Relaxed structures from a DFT study of interstitial Zn at the Ga core of the 90° Shockley partial in GaAs (F-43m)

They can include metastable forms and reference structures, such as a clean host or a free molecule. Learned potentials proposed many of the starting structures, and made any amorphous part.

The defect in the dipole's cell (As288Ga288Zn, charge +2), relaxed in r2SCAN:
577
Lattice="19.6274 -19.6999 0.0151 21.968 19.6999 -0.0305 0 0 16.0337" pbc="T T T"
As 15.675 -13.533 0.008
Ga 17.994 -12.709 0.009
As 10.979 -10.257 0.018
As 17.966 -10.249 0.007
Ga 20.283 -9.431 0.006
As 20.323 -6.973 0.007
As 27.199 -6.987 0.002
Ga 15.705 -6.15 0.001
Ga 29.504 -6.201 0.021
Ga 8.59 -6.134 0.01
Ga 22.64 -6.148 0.004
As 8.494 -3.671 0.003
As 22.767 -3.689 0.002
As 29.563 -3.745 0.014
Ga 3.796 -2.873 0.002
Ga 18.203 -2.87 0.002
Ga 25.087 -2.861 -0.005
As 3.409 -0.424 0.037
As 18.559 -0.426 -0.005
Ga 1.073 0.418 0.001
Ga 7.86 0.409 0.015
As 35.441 2.823 0.001
As 21.149 2.874 -0.002
As 14.357 3.024 -0.004
Ga 23.481 3.711 -0.005
Ga 37.75 3.709 -0.015
Ga 16.661 3.763 0.008
As 30.601 6.103 0.029
As 16.709 6.191 0.01
As 23.584 6.164 -0.002
Ga 19.009 6.994 0.002
Ga 25.915 6.975 0.001
Ga 32.937 6.952 -0.003
As 12.129 9.402 -0.006
As 19.021 9.437 0.004
As 25.946 9.435 -0.003
Ga 14.427 10.2 0.029
Ga 21.32 10.263 -0.006
Ga 28.271 10.253 0.008
As 21.276 12.716 -0.011
As 28.242 12.72 -0.011
Ga 16.686 13.459 -0.009
Ga 23.578 13.538 -0.016
As 23.464 15.993 -0.027
Ga 18.846 16.796 -0.023
Ga 30.588 3.617 0.084
As 14.402 12.638 0.071
Ga 31.873 -3.018 0.216
Ga 14.087 0.633 0.223
As 32.431 -0.629 0.724
Ga 11.796 0.557 1.091
As 34.724 -0.621 1.739
Ga 12.178 -6.077 1.942
As 12.24 -3.584 1.851
As 28.794 -0.477 1.949
Ga 24.339 0.429 1.933
As 10.919 2.944 1.911
Ga 8.683 7.023 1.941
As 16.974 -16.818 2.008
Ga 19.274 -15.982 2.011
As 19.162 -13.531 2.01
As 26.026 -13.486 1.988
Ga 14.468 -12.749 2.014
Ga 21.463 -12.707 2.007
As 14.465 -10.266 2.008
As 21.434 -10.255 2.007
As 28.3 -10.251 1.99
Ga 30.612 -9.507 2.004
Ga 9.815 -9.404 2.026
Ga 16.799 -9.437 2.014
Ga 23.733 -9.425 2.007
As 30.604 -7.082 2.01
As 16.842 -6.968 2.019
As 23.767 -6.975 2.007
As 9.827 -6.909 2.008
Ga 19.179 -6.154 2.013
Ga 26.072 -6.171 2.003
As 5.011 -3.676 2.018
As 19.312 -3.693 2.018
As 26.168 -3.716 1.999
Ga 35.105 -3.039 2.007
Ga 21.651 -2.855 2.003
Ga 28.472 -2.933 2.014
Ga 7.328 -2.816 2.041
Ga 14.694 -2.837 1.982
As 21.984 -0.408 1.986
Ga 4.561 0.438 2.02
Ga 17.559 0.419 2.031
Ga 39.266 0.43 1.967
As 4.207 2.885 1.99
As 17.73 2.874 2.01
As 24.641 2.875 1.988
Ga 34.153 3.57 2.006
Ga 20.037 3.707 2.006
Ga 27.014 3.67 1.998
Ga 6.448 3.782 1.951
Ga 13.238 3.789 2.01
As 27.089 6.138 2
As 34.099 6.071 1.993
As 13.249 6.212 2.009
As 20.132 6.158 2.005
Ga 29.437 6.939 2.04
Ga 15.566 6.972 2.015
Ga 22.442 6.99 2.003
As 15.573 9.408 2.029
As 22.472 9.446 2.001
As 29.461 9.427 2.012
Ga 17.867 10.234 2.009
Ga 24.787 10.268 1.999
As 17.828 12.681 2.007
As 24.756 12.73 1.992
Ga 20.113 13.519 1.995
Ga 27.073 13.559 1.994
As 20.001 15.973 1.981
Ga 22.279 16.815 1.976
As 21.954 19.272 1.978
Ga 32.89 -6.304 2.117
As 6.937 -0.357 2.129
As 15.27 -0.421 2.059
As 31.708 2.77 2.137
As 32.854 -3.875 2.24
Ga 31.037 0.395 2.454
Zn 10.026 0.87 3.006
As 11.914 -0.5 3.721
Ga 11.16 -2.878 3.935
As 38.072 -0.432 3.91
Ga 27.651 0.405 3.903
Ga 35.688 0.413 3.876
As 20.427 -16.821 4.014
Ga 22.708 -15.98 4.017
As 15.672 -13.545 4.013
As 22.606 -13.534 4.014
Ga 17.992 -12.718 4.013
Ga 24.89 -12.703 4.011
As 10.98 -10.268 4.024
As 17.968 -10.259 4.013
As 24.857 -10.263 4.01
Ga 27.153 -9.472 4.001
Ga 13.304 -9.4 4.004
Ga 20.285 -9.439 4.012
As 20.327 -6.982 4.011
As 27.157 -7.041 4.008
As 13.325 -6.909 3.983
Ga 29.466 -6.334 4.014
Ga 22.64 -6.15 4.009
Ga 15.683 -6.121 4.021
Ga 8.666 -6.039 4.02
As 29.461 -3.92 4.002
As 36.236 -3.77 4.031
As 15.789 -3.65 4.032
As 22.763 -3.696 4.005
As 8.679 -3.52 4.014
Ga 3.78 -2.877 4.013
Ga 18.176 -2.851 4.019
Ga 25.078 -2.874 4
As 3.438 -0.42 4.006
As 25.353 -0.422 3.975
Ga 1.115 0.425 3.991
Ga 14.192 0.439 4.048
Ga 20.895 0.426 4.025
As 28.151 2.828 4.025
As 14.311 2.889 3.994
As 21.163 2.876 4.007
As 35.412 2.855 3.994
As 7.513 3.074 4.013
Ga 16.619 3.703 4.012
Ga 23.496 3.706 3.998
Ga 37.748 3.698 3.975
Ga 9.794 3.894 3.984
As 16.686 6.148 4.018
As 23.598 6.166 4.002
As 9.834 6.296 3.959
Ga 32.939 6.938 4.006
Ga 12.143 7.031 4.013
Ga 18.991 6.969 4.009
Ga 25.929 6.986 4.002
As 19.012 9.417 4.009
As 12.129 9.451 4.013
As 25.968 9.456 4
Ga 14.441 10.198 4.041
Ga 21.311 10.253 4.005
Ga 28.298 10.29 4.008
As 21.272 12.707 3.999
As 28.299 12.778 3.994
Ga 16.689 13.481 4.019
Ga 23.572 13.532 3.994
As 23.454 15.987 3.983
Ga 18.849 16.817 3.978
As 18.546 -0.408 4.082
Ga 30.571 3.609 4.132
As 30.595 6.095 4.072
As 14.422 12.623 4.08
Ga 31.67 -3.046 4.244
Ga 7.929 0.678 4.192
As 31.156 -0.642 4.771
Ga 10.569 0.588 5.54
As 28.855 -0.624 5.762
As 34.776 -0.483 5.925
Ga 39.243 0.421 5.923
As 10.937 2.976 5.925
As 16.953 -16.825 6.013
Ga 19.261 -15.993 6.018
As 19.153 -13.539 6.021
As 26.026 -13.464 6.038
Ga 14.505 -12.707 6.017
Ga 21.457 -12.716 6.022
As 21.426 -10.262 6.02
As 14.483 -10.239 6.006
As 28.303 -10.239 6.012
Ga 30.61 -9.478 6.036
Ga 9.815 -9.408 6.028
Ga 16.814 -9.427 6.015
Ga 23.725 -9.435 6.014
As 30.604 -7.051 6.041
As 16.855 -6.967 6.011
As 23.753 -6.988 6.016
As 9.825 -6.914 6.026
Ga 19.189 -6.154 6.014
Ga 26.058 -6.201 6.014
Ga 12.177 -6.092 6.016
As 26.129 -3.756 6.013
As 5.005 -3.691 6.009
As 19.323 -3.698 6.012
As 12.243 -3.601 6.022
Ga 28.428 -3.028 5.987
Ga 21.66 -2.862 6.011
Ga 35.079 -2.946 6.017
Ga 7.321 -2.835 6.004
As 21.999 -0.416 6.021
Ga 4.501 0.437 6.017
Ga 24.317 0.44 6
As 4.212 2.891 6.011
As 17.709 2.868 6.023
As 24.625 2.884 6.011
Ga 13.251 3.744 6.003
Ga 20.029 3.695 6.01
Ga 26.98 3.698 6.002
Ga 34.232 3.687 6.036
As 34.152 6.15 6.01
As 13.259 6.181 6.002
As 20.127 6.152 6.012
As 27.078 6.158 6.014
Ga 8.69 7.033 5.993
Ga 15.565 6.968 6.026
Ga 22.44 6.981 6.006
Ga 29.421 6.967 6.048
As 15.576 9.405 6.042
As 22.471 9.438 6.006
As 29.454 9.444 6.021
Ga 17.872 10.223 6.014
Ga 24.787 10.259 6.004
As 17.84 12.667 6.011
As 24.754 12.721 5.996
Ga 20.117 13.529 6.001
Ga 27.07 13.547 5.995
As 20.005 15.986 5.987
Ga 22.286 16.826 5.986
As 21.971 19.285 5.958
Ga 32.9 -6.29 6.095
Ga 14.658 -2.795 6.057
As 6.818 -0.39 6.058
Ga 17.36 0.423 6.08
Ga 6.448 3.81 6.056
As 32.867 -3.859 6.174
As 14.96 -0.342 6.21
As 31.907 2.821 6.151
Ga 32.551 0.44 6.46
As 10.161 -0.431 7.716
Ga 10.825 -2.839 7.924
As 25.514 -0.421 7.94
Ga 27.906 0.417 7.898
Ga 35.929 0.39 7.879
As 20.42 -16.823 8.023
Ga 22.702 -15.986 8.032
As 15.675 -13.533 8.026
As 22.613 -13.531 8.026
Ga 17.994 -12.709 8.027
Ga 24.885 -12.656 8.033
As 10.979 -10.258 8.037
As 17.966 -10.249 8.025
As 24.87 -10.219 8.024
Ga 13.314 -9.431 8.016
Ga 20.284 -9.431 8.024
Ga 27.175 -9.425 8.017
As 13.359 -6.958 7.998
As 20.324 -6.973 8.024
As 27.199 -6.982 8.022
Ga 29.505 -6.199 8.039
Ga 8.592 -6.136 8.032
Ga 15.706 -6.148 8.018
Ga 22.641 -6.149 8.022
As 36.228 -3.796 8.004
As 8.501 -3.673 8.032
As 15.838 -3.689 8.015
As 22.767 -3.69 8.02
As 29.563 -3.744 8.031
Ga 3.811 -2.864 8.026
Ga 18.2 -2.87 8.019
Ga 25.088 -2.862 8.013
As 18.551 -0.427 8.025
As 38.224 -0.438 7.96
Ga 1.117 0.421 8.016
Ga 20.871 0.426 8.004
As 35.442 2.824 8.018
As 7.614 2.915 8.008
As 21.149 2.874 8.018
As 28.187 2.856 7.984
As 14.367 3.003 8.026
Ga 23.48 3.711 8.013
Ga 37.751 3.71 8.002
Ga 9.86 3.793 7.972
Ga 16.653 3.76 8.024
As 30.601 6.102 8.047
As 9.839 6.22 7.975
As 16.715 6.191 8.029
As 23.584 6.165 8.016
Ga 12.139 6.993 8.007
Ga 19.011 6.997 8.018
Ga 25.914 6.976 8.019
Ga 32.937 6.952 8.015
As 12.133 9.418 8.01
As 19.026 9.441 8.021
As 25.946 9.437 8.014
Ga 14.432 10.209 8.047
Ga 21.324 10.268 8.011
Ga 28.271 10.254 8.025
As 21.283 12.722 8.006
As 28.243 12.721 8.008
Ga 16.689 13.464 8.008
Ga 23.585 13.545 8.002
As 23.476 16.002 7.989
Ga 18.848 16.798 7.994
As 3.476 -0.408 8.057
Ga 7.883 0.452 8.078
Ga 30.587 3.617 8.102
As 14.404 12.645 8.087
Ga 31.873 -3.017 8.233
Ga 13.902 0.622 8.289
As 32.431 -0.628 8.741
Ga 11.665 0.614 9.338
As 34.724 -0.62 9.755
As 12.249 -3.582 9.879
Ga 24.339 0.429 9.95
As 10.971 2.927 9.932
As 16.975 -16.818 10.024
Ga 19.275 -15.983 10.029
As 19.162 -13.531 10.027
As 26.036 -13.493 10.012
Ga 14.468 -12.749 10.032
Ga 21.464 -12.708 10.028
As 14.465 -10.267 10.028
As 21.434 -10.255 10.026
As 28.303 -10.252 10.012
Ga 30.613 -9.504 10.024
Ga 9.815 -9.399 10.045
Ga 16.798 -9.436 10.031
Ga 23.732 -9.422 10.031
As 30.605 -7.08 10.028
As 16.842 -6.968 10.036
As 23.766 -6.973 10.026
As 9.828 -6.904 10.031
Ga 19.178 -6.153 10.03
Ga 26.072 -6.171 10.024
Ga 12.178 -6.069 9.963
As 5.021 -3.672 10.038
As 19.311 -3.693 10.035
As 26.168 -3.716 10.018
Ga 35.105 -3.038 10.024
Ga 21.649 -2.855 10.02
Ga 28.472 -2.933 10.032
Ga 14.692 -2.813 9.996
As 28.795 -0.477 9.966
As 21.985 -0.409 10.001
Ga 17.514 0.417 10.048
Ga 39.275 0.431 9.977
As 4.225 2.877 10.014
As 17.721 2.872 10.027
As 24.64 2.875 10.006
Ga 34.152 3.571 10.023
Ga 20.027 3.704 10.024
Ga 27.013 3.67 10.015
Ga 6.469 3.772 9.993
Ga 13.211 3.83 9.998
As 27.089 6.139 10.017
As 34.099 6.071 10.01
As 13.272 6.243 10.027
As 20.131 6.157 10.023
Ga 8.693 7.021 9.976
Ga 15.578 6.991 10.032
Ga 22.44 6.99 10.021
As 15.582 9.422 10.046
As 22.472 9.446 10.018
As 29.461 9.429 10.029
Ga 17.873 10.243 10.026
Ga 24.787 10.27 10.017
As 17.833 12.688 10.024
As 24.759 12.732 10.01
Ga 20.117 13.524 10.011
Ga 27.076 13.564 10.016
As 20.005 15.977 9.997
Ga 22.284 16.817 9.991
As 21.968 19.275 9.981
Ga 32.89 -6.303 10.134
Ga 7.338 -2.8 10.075
As 15.222 -0.402 10.072
Ga 4.631 0.431 10.067
Ga 29.436 6.94 10.056
As 7.016 -0.342 10.2
As 31.708 2.77 10.154
As 32.854 -3.873 10.257
Ga 31.037 0.395 10.472
As 11.768 -0.374 11.652
Ga 11.183 -2.763 11.93
As 38.074 -0.432 11.919
Ga 27.652 0.406 11.92
Ga 35.69 0.413 11.89
As 20.427 -16.823 12.03
Ga 22.711 -15.987 12.032
As 15.671 -13.545 12.03
As 22.608 -13.538 12.03
Ga 17.991 -12.717 12.029
Ga 24.895 -12.71 12.028
As 10.98 -10.266 12.041
As 17.967 -10.259 12.029
As 24.859 -10.268 12.029
Ga 27.155 -9.477 12.022
Ga 13.302 -9.396 12.022
Ga 20.284 -9.438 12.029
As 20.326 -6.981 12.028
As 27.157 -7.045 12.027
As 13.325 -6.905 12.002
Ga 29.466 -6.336 12.033
Ga 15.682 -6.117 12.036
Ga 22.638 -6.148 12.027
Ga 8.668 -6.012 12.039
As 29.461 -3.921 12.02
As 36.236 -3.771 12.047
As 22.762 -3.695 12.022
As 15.784 -3.649 12.044
As 8.696 -3.499 12.039
Ga 3.776 -2.88 12.028
Ga 18.17 -2.851 12.035
Ga 25.078 -2.873 12.018
As 3.433 -0.425 12.015
As 25.354 -0.421 11.991
Ga 1.115 0.424 12
Ga 20.891 0.425 12.037
As 28.151 2.828 12.042
As 14.288 2.873 11.98
As 21.158 2.875 12.024
As 35.412 2.854 12.01
As 7.565 3.004 12.01
Ga 16.587 3.691 12.022
Ga 23.492 3.706 12.015
Ga 37.747 3.697 11.991
Ga 9.846 3.811 11.953
As 16.683 6.141 12.032
As 9.843 6.237 11.967
As 23.597 6.166 12.019
Ga 32.939 6.939 12.023
Ga 12.133 7.024 12.024
Ga 18.985 6.965 12.025
Ga 25.928 6.987 12.018
As 12.128 9.446 12.031
As 19.011 9.414 12.025
As 25.969 9.457 12.016
Ga 21.309 10.251 12.022
Ga 28.299 10.295 12.025
As 21.27 12.705 12.015
As 28.304 12.782 12.012
Ga 16.688 13.48 12.036
Ga 23.57 13.53 12.01
As 23.451 15.984 11.998
Ga 18.849 16.817 11.993
As 18.544 -0.409 12.083
Ga 14.064 0.405 12.05
Ga 30.571 3.609 12.149
As 30.596 6.096 12.088
Ga 14.439 10.196 12.058
As 14.422 12.622 12.097
Ga 31.67 -3.047 12.262
Ga 8.049 0.614 12.282
As 31.156 -0.643 12.789
Ga 10.292 0.6 13.306
As 28.854 -0.624 13.78
As 34.778 -0.484 13.94
Ga 39.236 0.418 13.935
As 10.935 2.91 13.929
As 16.95 -16.827 14.029
Ga 19.257 -15.993 14.031
As 19.151 -13.539 14.036
As 26.032 -13.496 14.044
Ga 14.505 -12.706 14.034
Ga 21.455 -12.716 14.033
As 21.425 -10.262 14.035
As 28.306 -10.263 14.027
As 14.483 -10.238 14.022
Ga 9.815 -9.402 14.044
Ga 16.813 -9.426 14.032
Ga 23.724 -9.436 14.029
As 16.854 -6.966 14.026
As 23.752 -6.989 14.032
As 9.826 -6.907 14.04
Ga 19.188 -6.153 14.031
Ga 26.058 -6.201 14.03
Ga 12.172 -6.066 14.023
As 26.128 -3.756 14.03
As 4.991 -3.706 14.024
As 19.321 -3.697 14.026
As 12.23 -3.572 14.021
Ga 28.427 -3.028 14.004
Ga 21.658 -2.861 14.028
Ga 35.079 -2.948 14.034
Ga 7.294 -2.824 14.014
As 21.999 -0.416 14.033
Ga 24.317 0.441 14.015
As 4.212 2.88 14.022
As 17.698 2.868 14.033
As 24.625 2.885 14.026
Ga 13.22 3.723 13.98
Ga 20.021 3.693 14.026
Ga 26.981 3.699 14.019
Ga 6.465 3.769 14.023
As 20.124 6.149 14.029
As 34.152 6.149 14.026
As 13.255 6.165 14.012
As 27.078 6.159 14.03
Ga 8.699 7 13.987
Ga 15.557 6.962 14.035
Ga 22.437 6.977 14.023
As 22.468 9.434 14.023
As 29.455 9.447 14.037
Ga 17.868 10.22 14.029
Ga 24.783 10.254 14.02
As 17.837 12.664 14.027
As 24.747 12.713 14.013
Ga 20.114 13.526 14.017
Ga 27.061 13.538 14.008
As 20.001 15.983 14.003
Ga 22.28 16.822 14
As 21.959 19.281 13.964
Ga 30.607 -9.486 14.052
As 30.603 -7.058 14.06
Ga 32.898 -6.294 14.112
Ga 14.647 -2.806 14.072
As 6.731 -0.411 14.074
Ga 4.45 0.42 14.05
Ga 17.371 0.423 14.077
Ga 34.232 3.687 14.053
Ga 29.421 6.969 14.064
As 15.572 9.4 14.058
As 32.867 -3.861 14.191
As 14.981 -0.356 14.172
As 31.907 2.821 14.168
Ga 32.553 0.44 14.476
As 10.159 -0.415 15.625
Ga 10.808 -2.81 15.926
Ga 27.906 0.418 15.915
Ga 35.929 0.388 15.896
Ga 9.809 3.763 15.91
As 20.414 -16.824 16.037
Ga 22.697 -15.984 16.031
As 22.609 -13.531 16.037
Ga 24.886 -12.665 16.029
As 24.871 -10.226 16.034
Ga 13.312 -9.426 16.031
Ga 27.175 -9.431 16.024
As 13.356 -6.95 16.004
As 36.226 -3.8 16.021
As 15.839 -3.69 16.029
As 25.513 -0.42 15.956
As 38.224 -0.44 15.977
Ga 20.878 0.427 16.017
As 7.581 2.88 16.013
As 28.187 2.856 16
As 9.835 6.193 15.99
Ga 12.133 6.973 16.011
